Relaxed crystal structures

Ir2O3 (R-3c), relaxed in r2SCAN:
{"group": "R-3c", "cell": {"a": 5.232, "c": 13.912}, "sites": [["Ir", "12c", 0, 0, 0.1497], ["O", "18e", 0.2981, 0, 0.25]]}

Sc2O3 (R-3c), relaxed in SCAN:
{"group": "R-3c", "cell": {"a": 5.323, "c": 14.2}, "sites": [["Sc", "12c", 0, 0, 0.1442], ["O", "18e", 0.2992, 0, 0.25]]}
